Relaxed point defects in Rb2Ag2ZrS4 (C222)

Each is one defect in a periodic cell, named by the atoms that it adds and removes. Nearby atoms may have rearranged, and its site needn't be the most stable one. Unless it was free, the lattice is the bulk crystal's, which may come from another functional.

One S vacancy (Ag16Rb16S31Zr8), relaxed in r2SCAN+rVV10:
71
Lattice="12.0685 0 0 0 -13.3454 0 -18.1027 0 -12.0327" pbc="T T T"
Zr -9.053 -0.015 -12.031
Zr -5.981 -6.658 -11.945
Ag -8.987 -6.761 -11.778
S -13.691 -11.93 -10.669
S -7.673 -11.897 -10.67
S -13.441 -8.149 -10.705
S -4.496 -5.247 -10.664
S -10.694 -5.255 -10.623
S -10.427 -1.452 -10.642
S -4.42 -1.425 -10.64
Rb -4.51 -10.078 -10.486
Rb -10.572 -10.041 -10.403
S -7.208 -8.016 -10.376
Rb -13.581 -3.358 -10.422
Rb -7.531 -3.372 -10.34
Ag -9.056 -13.327 -9.027
Ag -3.061 -13.302 -9.019
Ag -12.099 -6.711 -9.036
Ag -5.222 -6.896 -8.761
Rb -1.387 -10.104 -7.68
Rb -7.593 -9.964 -7.631
Rb -10.559 -3.351 -7.606
Rb -4.546 -3.281 -7.644
S -1.423 -5.217 -7.48
S -10.46 -11.905 -7.398
S -4.379 -11.777 -7.383
S -7.636 -1.363 -7.396
S -1.67 -1.393 -7.39
S -10.742 -8.104 -7.345
S -7.552 -5.106 -7.299
Ag -3.31 -6.878 -6.785
Zr -3.024 -13.276 -6.01
Zr 3.01 -13.322 -6.015
Ag -6.037 -13.218 -6.032
Zr -0.132 -6.663 -6.03
Zr -6.081 -6.469 -6.042
Ag -0.006 -0.023 -5.999
Ag 2.954 -6.662 -5.94
S -1.672 -8.042 -4.796
S 4.775 -8.116 -4.75
S -4.655 -5.158 -4.661
S -4.433 -1.353 -4.652
S 1.639 -1.449 -4.651
S -1.605 -11.894 -4.612
S 4.361 -11.866 -4.622
S 1.231 -5.296 -4.567
Rb 1.437 -9.972 -4.387
Rb -1.605 -3.36 -4.414
Rb 4.545 -3.26 -4.353
Rb -4.481 -9.977 -4.341
Ag -0.285 -6.74 -2.996
Ag 6.204 -6.723 -3.038
Ag -2.999 -0.001 -3.002
Ag 3.012 -0.013 -3.01
Rb 4.547 -10.015 -1.654
Rb -1.538 -9.995 -1.578
Rb 1.48 -3.366 -1.647
Rb 7.567 -3.367 -1.608
S 1.635 -11.92 -1.384
S 7.655 -11.931 -1.372
S 1.306 -8.114 -1.401
S 4.713 -5.295 -1.439
S -1.63 -1.451 -1.378
S 4.389 -1.465 -1.377
S 7.529 -8.124 -1.331
S -1.428 -5.264 -1.238
Ag 3.053 -6.726 -0.126
Zr 6.076 -6.699 -0.012
Ag -0.006 0.001 -0.01
Zr 3.013 -0.018 -0.002
Ag 6.034 -0.044 -0.002
